Relaxed structures: amorphous Si64Ca24Al7Zn5 oxide

A learned potential made each cell by melting and quenching, and DFT then relaxed it at 0 K.

A cell of the glass, with its volume free (Al2Ca9O62Si24Zn2), relaxed in r2SCAN+rVV10:
99
Lattice="11.2411 0 0 0 11.2411 0 0 0 11.2411" pbc="T T T"
O 5.488 4.763 0.049
O 3.834 8.029 0.033
O 1.432 8.847 0.234
O 8.125 4.275 0.397
Si 6.971 5.406 0.457
Si 0.137 9.776 0.522
Zn 5.431 9.294 0.722
O 10.27 2.082 0.924
O 0.713 11.137 1.142
Si 2.672 8.353 1.172
O 0.477 5.11 1.4
Si 2.042 5.38 1.398
Ca 7.993 2.257 1.467
O 10.438 8.879 1.483
Ca 3.612 0.438 1.602
O 6.007 0.769 1.822
Si 0.143 1.313 1.763
O 6.926 9.483 1.813
O 1.589 2.063 1.872
O 2.383 6.931 1.921
O 6.71 5.901 2.002
O 3.216 9.395 2.247
O 2.814 4.358 2.389
O 8.792 7.457 2.571
Si 6.807 10.884 2.627
O 8.354 0.242 2.836
Si 10.155 8.249 2.978
Si 2.354 2.936 3.075
O 3.703 2.042 3.241
Si 7.569 6.569 3.171
O 10.865 0.806 3.256
O 7.116 3.109 3.305
Zn 5.293 2.952 3.639
O 0.058 7.382 3.638
Si 9.626 11.168 3.813
O 9.861 9.584 3.856
O 9.657 3.288 3.988
O 6.588 7.522 4.031
Ca 11.236 5.055 4.053
O 8.293 5.456 4.086
O 6.192 10.644 4.11
O 1.338 3.156 4.262
Si 8.183 3.808 4.319
Ca 2.207 7.869 4.318
O 4.801 4.48 4.6
O 2.207 5.696 4.989
Si 3.746 5.363 5.34
O 9.4 0.376 5.361
O 4.367 6.916 5.384
Si 5.906 7.456 5.486
Ca 11.001 2.293 5.578
Si 5.959 10.504 5.689
O 7.67 3.666 5.838
O 4.696 0.185 6.109
O 5.709 8.954 6.069
O 0.812 0.629 6.508
O 10.899 4.525 6.465
O 6.833 6.609 6.49
O 1.683 8.021 6.47
O 9.231 9.202 6.566
O 7.233 10.98 6.553
Si 8.827 10.788 6.674
O 3.636 4.798 6.929
Al 7.328 4.932 6.937
O 5.15 2.542 7.228
Ca 1.555 5.796 7.287
O 10.486 6.883 7.278
Si 4.526 1.076 7.459
Si 10.205 5.269 7.743
Si 1.689 0.492 7.802
Si 9.858 8.283 7.768
Si 1.604 8.838 7.807
O 3.008 1.43 7.856
Si 4.704 3.956 7.869
O 2.383 10.222 7.916
O 8.64 5.169 8.028
O 9.368 0.133 8.059
O 6.05 4.771 8.1
O 0 9.203 8.236
O 5.311 0.278 8.633
Ca 6.773 7.289 8.782
O 4.614 8.906 8.903
O 11.131 5.015 9.036
O 2.201 7.797 8.981
O 8.858 8.183 8.985
Al 10.672 10.839 9.045
O 0.798 0.626 9.159
O 3.955 3.816 9.319
O 4.388 6.374 9.453
Si 3.682 7.817 9.64
Si 5.246 10.286 9.654
O 6.621 9.631 10.193
Si 4.184 5.01 10.394
O 10.331 10.11 10.589
O 7.251 6.747 10.86
O 4.35 10.645 10.958
Ca 10.4 4.218 11.054
O 2.797 5.247 11.187
Ca 8.42 8.686 11.223

A cell of the glass, with its volume free (Al2Ca9O62Si24Zn2), relaxed in r2SCAN+rVV10:
99
Lattice="11.1618 0 0 0 11.1618 0 0 0 11.1618" pbc="T T T"
O 3.214 1.919 0.1
O 4.379 5.423 0.149
O 5.052 0.096 0.26
Si 8.358 0.63 0.351
O 0.612 9.537 0.358
O 9.562 1.686 0.497
O 6.652 4.439 0.826
Si 1.01 8.005 0.768
Zn 5.097 9.515 0.936
O 2.519 7.692 1.042
Si 4.268 1.174 1.103
O 6.665 8.471 1.395
Ca 8.953 8.851 1.407
O 0.996 2.517 1.523
O 2.017 4.96 1.558
O 5.147 2.373 1.723
Al 10.259 2.493 1.814
O 7.882 0.276 1.947
O 10.506 4.219 2.001
O 11.14 7.753 2.048
Si 6.223 3.495 2.068
O 3.478 0.461 2.35
Si 0.929 4.076 2.267
Ca 3.719 6.284 2.263
O 7.524 2.798 2.714
O 4.614 9.231 2.861
Si 8.174 1.371 3.144
Al 6.394 8.319 3.14
O 5.505 4.398 3.24
O 8.144 7.657 3.229
O 9.745 1.655 3.276
Si 3.898 10.551 3.494
Si 0.228 7.317 3.6
O 1.556 6.416 3.843
O 5.535 6.873 3.841
O 1.149 3.869 3.88
O 10.195 6.377 4.122
Si 6.078 5.434 4.35
O 6.898 9.553 4.252
O 2.536 10.184 4.271
O 4.926 0.131 4.548
O 7.688 5.4 4.477
Si 8.633 6.762 4.454
O 0.414 8.651 4.485
O 7.52 0.932 4.6
Si 1.521 5.104 4.873
Si 6.446 10.875 4.944
O 3.114 4.93 5.159
Si 1.681 9.284 5.286
O 2.643 8.073 5.833
O 5.554 5.033 5.881
O 8.64 7.335 5.954
O 0.666 5.229 6.232
Si 4.016 4.817 6.5
O 1.133 10.111 6.508
O 6.564 10.718 6.569
Ca 8.585 1.645 6.838
Zn 10.185 6.308 6.796
O 5.124 8.395 6.806
Si 3.614 7.783 7.077
O 10.059 0.107 7.309
O 3.638 3.566 7.4
O 3.794 6.199 7.372
Ca 6.969 6.48 7.413
O 8.704 5.168 7.553
Si 5.964 9.605 7.587
Si 0.484 11.129 7.594
O 1.52 1.17 7.81
Ca 1.105 3.313 7.818
O 10.073 3.006 7.953
O 6.691 1.857 8.147
O 10.431 7.466 8.355
O 3.02 8.441 8.426
O 7.105 8.828 8.396
O 4.796 10.388 8.471
Ca 4.242 1.73 8.586
Si 9.302 4.203 8.697
Ca 9.318 9.502 8.773
O 0.393 10.196 8.999
Si 3.828 9.43 9.453
Si 6.955 2.518 9.579
O 8.152 3.588 9.65
O 10.264 5.158 9.647
O 6.371 5.814 9.577
Si 10.291 6.79 9.818
O 5.533 3.315 9.935
O 1.527 3.452 10.086
O 2.744 10.393 10.142
O 4.72 8.562 10.421
Si 1.151 10.553 10.372
Ca 6.829 7.77 10.468
Ca 2.331 5.537 10.59
O 9.118 7.564 10.609
O 7.188 1.424 10.733
Si 5.709 4.82 10.66
O 0.527 7.019 10.699
O 0.859 0.902 10.771
O 8.712 10.38 10.845
Si 1.637 2.264 11.144

A cell of the glass, with its volume free (Al4Ca9O64Si24Zn), relaxed in r2SCAN+rVV10:
102
Lattice="11.2432 0 0 0 11.2432 0 0 0 11.2432" pbc="T T T"
Si 6.312 10.467 0.11
Si 2.875 7.001 0.376
O 7.931 10.683 0.366
O 5.209 0.35 0.492
O 6.543 2.49 0.457
Si 5.016 1.964 0.701
Ca 1.911 3.403 0.7
Si 9.767 3.538 0.667
Si 5.807 7.559 0.942
O 5.845 9.228 1.07
O 4.3 7.036 1.168
O 9.726 4.972 1.348
Si 0.366 0.072 1.446
O 1.745 7.305 1.547
O 1.393 1.249 1.714
O 9.295 2.357 1.67
O 1.211 9.945 1.809
Si 8.679 10.458 1.8
O 6.771 7.069 2.109
O 10.173 11.074 2.192
O 4.544 2.087 2.282
Ca 8.969 6.687 2.31
O 8.807 8.966 2.353
Si 1.585 8.545 2.568
O 7.724 0.051 2.833
O 2.627 4.212 2.799
Al 8.463 1.665 3.012
Ca 2.842 0.272 3.127
O 3.024 8.972 3.239
Al 4.118 3.39 3.322
Ca 6.714 9.076 3.484
O 7.249 2.706 3.642
O 0.435 8.193 3.65
O 0.447 2.878 3.653
Si 1.806 3.614 4.087
O 9.628 1.282 4.324
O 5.23 4.293 4.294
Ca 10.221 10.015 4.32
O 9.669 6.254 4.546
O 3.019 2.564 4.573
Si 3.853 9.064 4.676
O 4.301 10.623 4.726
O 1.111 11.082 4.686
Si 10.637 2.41 4.807
Si 6.615 3.573 4.779
Zn 0.281 6.69 4.788
O 5.092 8.051 4.769
O 1.388 4.798 5.117
O 8.255 9.249 5.222
O 9.834 3.702 5.265
O 7.521 4.845 5.251
Si 9.114 5.088 5.488
O 2.71 8.663 5.772
Si 0.809 0.409 6.136
Ca 4.431 1.178 6.114
O 0.324 1.985 6.095
O 6.232 2.745 6.13
Ca 5.374 6.16 6.076
O 7.438 6.956 6.57
Si 7.908 8.564 6.593
O 10.596 10.931 6.627
O 3.204 6.136 6.741
O 0.882 6.866 6.661
Al 1.666 5.182 6.815
Si 2.374 7.553 6.865
O 9.443 5.369 7.104
O 2.048 0.322 7.183
O 8.792 1.787 7.269
O 6.63 9.172 7.396
O 6.236 0.511 7.528
Al 7.064 2.071 7.527
O 9.2 8.119 7.582
Si 9.56 0.434 7.689
Si 8.595 6.607 7.733
O 3.826 1.948 8.154
O 1.493 4.192 8.164
O 2.592 8.18 8.298
Si 6.842 10.487 8.308
O 8.483 10.659 8.323
O 5.411 5.786 8.44
Si 2.854 0.789 8.593
O 10.612 0.907 8.841
Ca 10.79 3.371 8.916
O 6.752 2.864 9.004
O 7.992 6.201 9.14
O 3.445 10.585 9.14
Ca 3.719 4.214 9.241
O 0.978 9.92 9.398
Si 2.495 9.28 9.452
Si 6.416 6.065 9.647
O 1.712 1.215 9.694
Si 0.463 0.166 9.788
O 6.242 10.225 9.762
Si 7.129 3.376 10.476
O 8.742 3.473 10.557
O 6.187 7.348 10.61
O 6.392 4.811 10.684
O 2.848 8.446 10.776
O 2.666 5.609 10.87
O 3.933 2.734 11.056
O 11.153 3.259 11.094
O 11.019 0.046 11.196

A cell of the glass, with its volume free (Al2Ca9O62Si24Zn2), relaxed in r2SCAN+rVV10:
99
Lattice="10.9978 0 0 0 10.9978 0 0 0 10.9978" pbc="T T T"
O 6.679 6.048 0.022
O 3.046 0.017 0.146
O 0.361 10.654 0.169
O 5.63 0.992 0.352
O 8.699 0.016 0.627
Ca 4.134 9.004 0.552
O 1.076 2.595 1.064
Si 9.657 5.73 1.19
O 6.4 9.254 1.395
Si 2.667 2.743 1.494
O 10.912 4.781 1.544
O 9.324 2.59 1.639
Si 6.764 5.459 1.606
Ca 1.964 6.194 1.684
O 10.104 7.218 1.733
Si 10.751 3.135 1.917
O 5.937 4.13 1.901
O 8.334 5.237 1.93
O 2.994 4.232 1.994
Zn 8.248 9.841 2.005
Ca 7.216 2.047 2.075
O 3.818 7.399 2.124
O 6.354 6.705 2.507
O 4.379 10.519 2.471
O 3.028 1.657 2.63
Si 5.843 9.885 2.783
Si 5.009 7.282 3.198
Si 10.373 7.777 3.236
Zn 4.554 4.253 3.265
O 0.988 8.088 3.273
O 6.972 10.913 3.28
O 9.473 9.157 3.432
Si 3.43 0.353 3.533
O 0.234 3.003 3.453
O 2.117 10.388 3.732
O 10.492 0.51 3.896
O 5.492 8.696 3.867
O 7.172 2.502 4.368
O 4.673 6.219 4.372
O 10.067 6.73 4.37
Si 1.524 9.105 4.477
Si 10.894 1.92 4.594
Si 9.847 10.259 4.739
O 4.036 3.417 4.795
O 8.811 4.614 4.835
O 4.134 0.536 4.939
Si 8.205 3.2 5.337
O 0.182 9.476 5.331
Si 10.034 5.499 5.442
O 9.605 2.322 5.511
O 2.53 8.345 5.475
Ca 6.495 0.447 5.574
O 1.138 1.917 5.631
O 0.482 4.833 5.596
O 8.732 10.64 5.753
Al 5.357 6.414 5.975
O 7.01 6.917 6.1
Si 4.326 3.532 6.336
Al 1.158 3.522 6.551
O 5.083 4.894 6.794
O 9.482 6.096 6.846
Ca 2.897 0.941 6.913
O 5.284 2.301 6.929
O 7.702 3.292 6.902
Si 3.045 8.193 7.014
O 2.87 3.379 7.123
O 4.397 7.35 7.097
Si 8.151 6.935 7.196
O 5.93 10.256 7.339
O 3.34 9.705 7.587
O 8.732 8.386 7.671
Ca 9.516 1.62 7.808
O 0.143 3.211 7.877
Si 6.567 2.659 7.991
O 1.93 7.488 7.953
Si 4.771 10.095 8.367
O 7.349 1.36 8.501
O 7.482 6.285 8.598
O 1.584 0.562 8.964
O 4.371 0.642 9.03
Ca 5.173 5.535 8.988
O 6.029 3.639 9.117
Si 9.414 8.735 9.086
O 9.484 10.339 9.285
O 10.8 7.988 9.357
Si 1.389 7.64 9.487
O 5.14 9.177 9.63
Ca 1.069 2.731 9.687
O 10.096 1.736 10.013
Ca 6.992 10.692 10.003
Si 7.943 6.58 10.125
O 2.078 9.015 10.092
O 8.307 8.179 10.211
Si 1.715 10.612 10.239
O 1.81 6.464 10.47
Si 9.946 0.301 10.639
Si 4.225 1.1 10.624
O 9.294 5.812 10.61
O 3.386 2.492 10.993

A cell of the glass, with its volume free (Al2Ca9O62Si24Zn2), relaxed in r2SCAN+rVV10:
99
Lattice="11.0782 0 0 0 11.0782 0 0 0 11.0782" pbc="T T T"
Si 3.564 8.573 0.015
Ca 1.574 0.491 0.055
O 9.55 10.842 0.074
Si 10.317 9.349 0.199
O 10.824 4.4 0.701
O 5.467 0.315 0.859
Ca 6.942 7.279 0.926
O 9.281 8.389 0.991
O 0.558 9.711 0.985
O 0.096 1.665 1.147
O 3.36 2.506 1.217
O 6.784 2.504 1.358
O 2.411 5.663 1.4
O 5.102 6.294 1.476
O 3.198 8.223 1.547
Si 10.778 3.078 1.711
Si 3.614 6.568 1.933
Si 6.219 1.132 2.085
O 2.62 0.187 2.307
Zn 0.814 5.723 2.425
Ca 9.499 0.493 2.532
Si 3.359 1.571 2.535
O 9.423 2.942 2.546
O 0.058 7.43 2.649
Si 9.592 7.918 2.582
O 0.905 3.644 2.724
O 8.406 6.837 2.716
O 7.349 0.31 2.782
Ca 1.621 9.214 2.928
O 4.952 1.545 3.08
Ca 8.559 4.777 3.493
O 3.416 6.705 3.548
O 9.505 9.299 3.455
O 2.733 2.304 3.947
Si 1.363 3.165 4.195
O 10.538 5.259 4.285
O 5.875 7.097 4.565
Si 4.363 6.479 4.841
O 0.209 2.184 4.867
O 9.328 0.542 5.121
O 1.697 4.436 5.14
Ca 4.763 2.853 5.218
O 1.153 9.457 5.179
Zn 8.765 9.687 5.167
O 4.46 4.998 5.387
O 8.823 3.325 5.488
Si 9.766 2.001 5.591
Si 0.361 5.33 5.583
O 7.891 5.672 5.584
Si 6.911 7.013 5.828
O 3.614 7.517 5.859
O 0.599 6.872 6
O 7.698 8.418 6.114
Si 0.769 8.43 6.341
Ca 0.988 0.285 6.487
O 6.471 3.495 6.458
Si 7.834 4.269 6.474
O 10.981 4.535 6.955
O 10.503 9.139 7.055
O 10.166 2.004 7.188
O 6.104 6.669 7.182
O 4.067 2.737 7.329
Si 3.309 7.686 7.406
O 1.528 2.432 7.498
O 1.885 8.491 7.55
O 3.016 0.313 7.582
Si 0.103 3.15 7.78
Ca 5.021 4.692 7.806
O 8.195 4.639 8.023
Si 2.98 1.889 8.079
O 3.134 6.197 8.075
O 4.346 8.713 8.107
Ca 6.7 8.395 8.417
Si 10.435 9.895 8.532
O 8.919 10.606 8.583
Al 3.688 10.239 8.713
O 0.498 10.978 8.683
O 10.962 3.429 9.349
O 5.193 10.913 9.295
Si 8.169 5.33 9.516
O 2.926 1.879 9.698
Si 2.741 5.869 9.669
O 10.426 8.801 9.744
O 1.159 5.698 9.842
O 9.703 5.746 9.831
O 7.244 6.612 9.769
O 3.573 4.551 9.947
Si 8.408 0.055 10.042
O 7.837 1.542 10.162
O 5.533 2.888 10.165
Si 10.95 4.819 10.213
O 3.294 7.223 10.303
O 2.929 9.83 10.295
O 7.276 10.012 10.442
O 7.811 4.147 10.604
Al 3.874 3.002 10.702
Si 5.715 10.406 10.71
Si 6.97 2.781 10.834
O 5.197 8.881 11.073

A cell of the glass, with its volume free (Al4Ca9O63Si23Zn2), relaxed in r2SCAN+rVV10:
101
Lattice="11.2286 0 0 0 11.2286 0 0 0 11.2286" pbc="T T T"
O 5.404 0.243 0.13
Ca 5.621 9.256 0.151
O 3.085 1.445 0.42
Si 8.167 7.68 0.426
Si 6.548 1.289 0.487
O 1.062 8.6 0.475
O 10.138 10.462 0.544
O 7.945 0.551 0.792
Si 2.483 9.302 0.831
O 7.911 9.148 1.189
Ca 0.444 6.474 1.332
O 3.35 8.038 1.421
Si 8.792 10.538 1.386
O 8.195 6.453 1.496
O 6.166 2.082 1.831
O 4.144 3.69 1.846
Si 2.617 0.929 1.872
O 2.315 10.532 1.881
O 8.648 3.733 2.029
O 1.652 4.706 1.982
Ca 11.048 3.333 2.183
O 1.307 1.634 2.52
Si 8.697 5.276 2.486
Si 3.059 4.595 2.704
Si 4.889 2.492 2.776
O 3.85 1.249 2.923
O 10.237 5.583 2.895
Si 3.139 7.508 2.947
O 3.767 6.03 2.955
O 9.058 10.746 2.957
O 1.556 7.513 3.295
Zn 7.442 2.951 3.477
O 3.99 8.516 3.831
O 7.727 5.236 3.852
O 5.611 3.052 4.059
O 2.99 3.878 4.151
O 10.649 9.091 4.338
Zn 1.325 1.564 4.439
Si 9.795 10.439 4.362
O 6.226 9.683 4.501
O 10.962 3.066 4.578
O 10.739 0.543 4.73
O 5.926 7.057 4.72
O 8.468 2.083 4.757
Al 0.784 8.121 4.792
Si 5.216 8.514 4.864
Si 7.084 6.038 5.129
Si 9.956 1.959 5.226
Ca 10.187 5.182 5.217
O 8.446 6.81 5.634
O 8.741 10.538 5.592
Si 3.06 3.502 5.712
O 1.963 9.021 5.657
O 0.583 6.633 5.818
O 2.479 2.004 5.851
Al 7.034 10.236 5.925
O 6.526 5.06 6.266
O 1.95 4.475 6.428
O 4.548 8.664 6.369
O 4.368 3.648 6.635
Si 2.971 8.552 6.791
O 5.988 0.002 6.853
O 10.044 1.921 6.883
Si 1.596 5.965 6.921
O 7.275 8.794 6.929
O 2.879 6.928 7.066
Si 8.459 7.703 7.058
O 9.803 4.579 7.343
Si 5.658 4.286 7.412
O 9.91 8.268 7.402
O 0.837 11.221 7.432
Ca 9.967 10.553 7.598
O 6.56 3.039 7.965
Si 10.017 3.147 7.986
Ca 2.177 1.868 8.112
O 7.99 6.707 8.23
O 2.618 9.29 8.184
O 0.958 5.738 8.412
Si 5.794 11.165 8.445
Ca 5.96 7.492 8.583
Si 1.447 10.355 8.634
O 5.226 5.155 8.693
O 0.243 3.154 8.767
O 7.274 0.637 8.939
O 4.54 0.911 8.959
Ca 10.009 6.395 9.009
Si 7.369 2.247 9.096
O 8.92 2.707 9.119
O 5.693 9.725 9.159
O 0.149 9.603 9.315
Si 1.019 4.449 9.518
O 2.083 0.223 9.629
O 2.489 3.857 9.672
Al 3.709 0.278 10.438
Ca 4.479 3.786 10.501
O 6.667 2.509 10.584
O 0.12 5.071 10.7
O 6.887 7.519 10.73
Al 10.856 9.184 10.901
O 3.47 9.781 10.902
O 9.695 7.789 10.992
